Relaxed point defects in ZnMg3O4 (Cmmm)

Each is one defect in a periodic cell, named by the atoms that it adds and removes. Nearby atoms may have rearranged, and its site needn't be the most stable one. Unless it was free, the lattice is the bulk crystal's, which may come from another functional.

Li in place of one Mg atom (LiMg35O48Zn12, charge +1), loosely relaxed in r2SCAN:
96
Lattice="0 -5.9705 8.4402 -5.9722 -2.9852 -8.4402 5.9722 -2.9852 -8.4402" pbc="T T T"
O -0.001 -7.489 -12.652
Zn -1.464 -5.953 -12.666
Zn 1.475 -5.958 -12.669
Mg 0 -7.441 -10.552
Mg 3.001 -4.477 -10.566
Mg -0.025 -4.385 -10.59
O -1.456 -5.926 -10.495
O 1.453 -5.918 -10.484
Mg -2.971 -4.447 -10.539
O -0.002 -10.386 -8.444
Mg 1.496 -8.962 -8.442
Mg -1.493 -8.947 -8.444
O -2.981 -7.459 -8.443
O -0.005 -7.437 -8.447
Zn -1.576 -5.984 -8.444
Zn 1.562 -6.045 -8.444
O -3.024 -4.52 -8.441
O 3.008 -4.509 -8.441
O -0.055 -3.782 -8.443
Li -1.805 -2.984 -8.437
O -1.456 -5.925 -6.395
O 1.457 -5.918 -6.406
Mg 0.014 -10.433 -6.338
O -1.505 -8.935 -6.343
O 1.508 -8.931 -6.338
Mg 2.993 -7.47 -6.326
Mg -2.985 -7.449 -6.331
Mg 0.001 -7.439 -6.346
O -4.471 -5.986 -6.332
O 4.468 -5.984 -6.33
Mg -5.961 -4.489 -6.329
Mg -2.974 -4.451 -6.34
Mg 3.003 -4.48 -6.31
Mg -0.025 -4.393 -6.298
O -4.496 -2.987 -6.337
O 1.547 -2.991 -6.307
O 4.501 -2.986 -6.343
O -1.531 -2.989 -6.208
Mg -1.519 -8.947 -4.253
O 0.012 -7.477 -4.252
O -2.992 -7.449 -4.256
O 0.01 -10.404 -4.243
O 2.987 -10.441 -4.211
Mg 1.525 -8.953 -4.24
O 2.989 -7.449 -4.242
Mg -4.461 -5.97 -4.221
Zn -1.474 -5.97 -4.22
Zn 1.468 -5.97 -4.221
Mg 4.471 -5.97 -4.221
O -2.992 -4.491 -4.188
O 0.011 -4.463 -4.192
O 2.989 -4.491 -4.201
Mg -1.518 -2.993 -4.188
Mg 1.525 -2.987 -4.202
O 0.011 -1.536 -4.201
O 2.987 -1.499 -4.233
O -1.532 -8.949 -2.234
O -4.496 -8.952 -2.107
O 4.501 -8.953 -2.101
O 1.548 -8.949 -2.136
Mg -2.974 -7.489 -2.103
Mg -0.024 -7.547 -2.144
Mg 3.004 -7.458 -2.134
Mg -5.961 -7.45 -2.116
O -4.471 -5.953 -2.111
O 4.469 -5.954 -2.112
Mg -2.986 -4.49 -2.113
Mg 0.002 -4.501 -2.098
Mg 2.992 -4.47 -2.118
O -1.504 -3.005 -2.098
O 1.507 -3.008 -2.105
Mg 0.015 -1.506 -2.106
O -1.457 -6.014 -2.047
O 1.458 -6.022 -2.037
Zn -4.465 -8.955 -0.002
Mg 1.766 -8.954 -0.002
Zn 4.576 -8.954 -0.002
O -0.051 -8.154 0.001
O -3.023 -7.419 -0.002
O 3.008 -7.429 -0.002
Zn -1.576 -5.953 0.002
Zn 1.561 -5.894 0.001
O -2.98 -4.479 -0.001
O -0.005 -4.501 0.004
Mg -1.493 -2.991 0.003
Mg 1.496 -2.976 0
O -0.002 -1.552 -0.001
O 1.454 -6.019 2.04
Mg -0.024 -7.553 2.146
Mg -2.972 -7.492 2.097
Mg 2.999 -7.462 2.123
O -1.456 -6.013 2.053
Mg -0.001 -4.497 2.108
Zn -1.463 -5.986 4.222
Zn 1.475 -5.981 4.226
O -0.001 -4.45 4.208

Li in place of one Mg atom (LiMg95O128Zn32, charge -1), relaxed in r2SCAN:
256
Lattice="0 11.9409 8.4402 0 -11.9409 8.4402 11.9444 0 8.4402" pbc="T T T"
Mg 0.01 -1.496 2.105
O 1.483 -0.001 2.113
Mg 0.01 1.495 2.105
O 0.001 -4.433 4.221
Mg 1.518 -2.983 4.214
O 0.002 -1.54 4.221
O 2.984 -1.498 4.228
Zn 1.485 -0.001 4.214
Mg 4.462 -0.001 4.219
O 0.002 1.539 4.221
O 2.984 1.496 4.228
Mg 1.518 2.981 4.214
O 0.001 4.431 4.222
Mg 0.004 -7.469 6.329
O 1.484 -5.97 6.329
Mg 0.002 -4.474 6.33
Mg 2.989 -4.48 6.329
O 1.505 -2.987 6.332
O 4.491 -2.987 6.332
Mg 0.001 -1.497 6.329
Mg 2.987 -1.494 6.329
Mg 5.975 -1.49 6.33
O 1.485 -0.001 6.332
O 4.47 -0.001 6.333
O 7.48 -0.001 6.333
Mg 0.001 1.495 6.329
Mg 2.987 1.492 6.329
Mg 5.975 1.489 6.33
O 1.505 2.986 6.331
O 4.491 2.985 6.332
Mg 0.002 4.473 6.33
Mg 2.989 4.479 6.329
O 1.484 5.969 6.329
Mg 0.004 7.468 6.329
Mg 1.513 -8.956 8.44
O 2.986 -7.457 8.44
Zn 1.481 -5.974 8.44
Mg 4.462 -5.983 8.44
O 2.988 -4.477 8.44
O 5.974 -4.524 8.44
O 0.002 -4.432 8.44
Mg 1.514 -2.987 8.44
Zn 4.499 -2.988 8.44
Zn 7.45 -2.986 8.44
O 0.004 -1.54 8.44
O 2.988 -1.493 8.44
O 8.96 -1.493 8.44
O 5.975 -1.446 8.44
Zn 1.475 -0.001 8.44
Mg 4.462 -0.001 8.44
Mg 7.491 -0.001 8.44
Zn 10.493 -0.001 8.44
O 5.975 1.445 8.44
O 0.004 1.539 8.44
O 2.988 1.492 8.44
O 8.96 1.492 8.44
Mg 1.514 2.985 8.44
Zn 4.499 2.987 8.44
Zn 7.45 2.985 8.44
O 0.002 4.431 8.44
O 2.988 4.476 8.44
O 5.974 4.523 8.44
Zn 1.481 5.973 8.44
Mg 4.462 5.98 8.44
O 2.986 7.455 8.44
Mg 1.514 8.954 8.44
Mg 3.012 -10.473 10.519
Mg 2.99 -7.473 10.545
Mg 5.972 -7.468 10.545
O 1.505 -2.987 10.549
O 4.491 -2.987 10.548
O 7.458 -2.987 10.548
O 1.485 -0.001 10.548
O 4.47 -0.001 10.547
O 7.48 -0.001 10.548
O 1.505 2.986 10.549
O 4.491 2.985 10.548
O 7.458 2.986 10.548
Mg 2.99 7.471 10.545
Mg 5.972 7.466 10.546
Mg 3.012 10.47 10.52
O 1.501 -8.953 10.556
O 4.491 -8.954 10.554
Mg 0.003 -7.469 10.551
O 1.484 -5.97 10.551
O 4.469 -5.971 10.551
O 7.478 -5.971 10.55
Mg 0.002 -4.474 10.551
Mg 2.989 -4.48 10.551
Mg 5.972 -4.484 10.551
Mg 8.959 -4.479 10.551
O 10.441 -2.987 10.551
Mg 0.001 -1.497 10.552
Mg 2.987 -1.494 10.551
Mg 5.975 -1.49 10.55
Mg 8.962 -1.492 10.55
O 10.463 -0.001 10.552
Mg 0.001 1.495 10.552
Mg 2.987 1.493 10.552
Mg 5.975 1.489 10.55
Mg 8.962 1.491 10.55
O 10.441 2.986 10.551
Mg 0.002 4.473 10.551
Mg 2.989 4.478 10.551
Mg 5.972 4.483 10.551
Mg 8.959 4.477 10.551
O 1.484 5.968 10.551
O 4.469 5.97 10.551
O 7.478 5.969 10.551
Mg 0.004 7.468 10.551
O 1.502 8.951 10.556
O 4.491 8.952 10.555
O 5.979 -10.491 12.67
Zn 4.499 -8.964 12.654
Zn 7.443 -8.96 12.655
O 2.987 -7.463 12.661
O 8.961 -7.462 12.662
O 5.973 -7.415 12.662
Zn 1.479 -5.971 12.66
Mg 4.461 -5.971 12.66
Mg 7.484 -5.971 12.66
Zn 10.47 -5.971 12.66
O 2.987 -4.48 12.659
O 5.973 -4.527 12.658
O 8.961 -4.48 12.659
O 0.001 -4.433 12.659
Mg 1.518 -2.982 12.666
Zn 4.499 -2.979 12.666
Zn 7.444 -2.982 12.665
Mg 10.434 -2.984 12.66
O 0.002 -1.54 12.659
O 2.984 -1.498 12.652
O 5.979 -1.451 12.65
O 8.962 -1.492 12.659
Zn 1.485 -0.001 12.666
Mg 4.462 -0.001 12.661
Mg 7.482 -0.001 12.664
Zn 10.473 -0.001 12.66
O 5.979 1.449 12.65
O 0.002 1.539 12.659
O 2.984 1.496 12.652
O 8.962 1.491 12.659
Mg 1.518 2.981 12.666
Zn 4.499 2.977 12.666
Zn 7.443 2.98 12.665
Mg 10.434 2.983 12.66
O 0.001 4.431 12.659
O 2.987 4.478 12.66
O 5.973 4.525 12.659
O 8.961 4.479 12.659
Zn 1.479 5.97 12.66
Mg 4.461 5.969 12.66
Mg 7.484 5.97 12.66
Zn 10.47 5.97 12.66
O 5.973 7.414 12.662
O 2.987 7.461 12.661
O 8.961 7.461 12.662
Zn 4.499 8.962 12.655
Zn 7.444 8.959 12.655
O 5.979 10.49 12.67
O 4.473 -0.001 14.71
Mg 8.962 -10.45 14.77
O 7.458 -8.955 14.772
O 10.441 -8.955 14.77
Mg 5.972 -7.458 14.769
Mg 8.959 -7.464 14.77
O 4.469 -5.971 14.769
O 7.478 -5.972 14.77
O 10.463 -5.971 14.771
Mg 2.99 -4.47 14.775
Mg 5.972 -4.475 14.775
Mg 8.957 -4.476 14.769
O 1.502 -2.99 14.765
O 4.491 -2.989 14.766
O 7.462 -2.989 14.76
O 10.443 -2.986 14.77
Mg 0.011 -1.496 14.775
Mg 3.012 -1.47 14.801
Mg 5.952 -1.466 14.796
Mg 8.953 -1.492 14.773
O 1.483 -0.001 14.767
O 7.48 -0.001 14.769
O 10.465 -0.001 14.768
Mg 0.01 1.495 14.775
Mg 3.012 1.468 14.802
Mg 5.951 1.464 14.797
Mg 8.953 1.491 14.773
O 1.501 2.988 14.765
O 4.491 2.987 14.766
O 7.462 2.988 14.759
O 10.443 2.985 14.77
Mg 2.99 4.468 14.776
Mg 5.972 4.473 14.776
Mg 8.957 4.475 14.769
O 4.469 5.97 14.769
O 7.478 5.97 14.77
O 10.463 5.969 14.771
Mg 5.972 7.457 14.769
Mg 8.959 7.462 14.77
O 7.459 8.954 14.772
O 10.441 8.954 14.77
Mg 8.962 10.449 14.77
O 11.939 -10.402 16.88
Mg 10.435 -8.959 16.88
O 8.96 -7.463 16.88
O 11.942 -7.508 16.88
Mg 7.483 -5.968 16.88
Zn 10.471 -5.971 16.88
O 5.973 -4.533 16.88
O 8.96 -4.478 16.88
Zn 7.442 -2.982 16.88
Mg 10.432 -2.983 16.88
Zn 4.503 -2.927 16.88
O 2.951 -1.535 16.88
O 6.018 -1.491 16.88
O 8.971 -1.49 16.88
Zn 1.541 -0.001 16.88
Li 4.465 -0.01 16.881
Mg 7.453 -0.001 16.881
Zn 10.463 -0.001 16.88
O 2.948 1.534 16.88
O 6.02 1.49 16.88
O 8.972 1.489 16.88
Zn 4.501 2.922 16.88
Zn 7.442 2.981 16.88
Mg 10.432 2.982 16.88
O 5.973 4.531 16.88
O 8.96 4.476 16.88
Mg 7.483 5.967 16.88
Zn 10.471 5.969 16.88
O 8.96 7.462 16.88
O 11.943 7.507 16.88
Mg 10.435 8.957 16.88
O 11.94 10.401 16.88
O 10.462 -5.971 18.99
Mg 8.957 -4.476 18.991
O 7.461 -2.989 19.001
O 10.443 -2.986 18.991
Mg 5.952 -1.466 18.965
Mg 8.953 -1.492 18.987
O 7.48 -0.001 18.993
O 10.465 -0.001 18.993
Mg 5.952 1.464 18.964
Mg 8.953 1.491 18.987
O 7.462 2.988 19.001
O 10.443 2.985 18.991
Mg 8.958 4.475 18.991
O 10.463 5.97 18.99
O 4.473 -0.001 19.05
Mg 10.434 -2.984 21.101
O 8.962 -1.492 21.102
Mg 7.482 -0.001 21.097
Zn 10.473 -0.001 21.101
O 8.962 1.491 21.102
Mg 10.434 2.983 21.101
O 10.463 -0.001 23.209
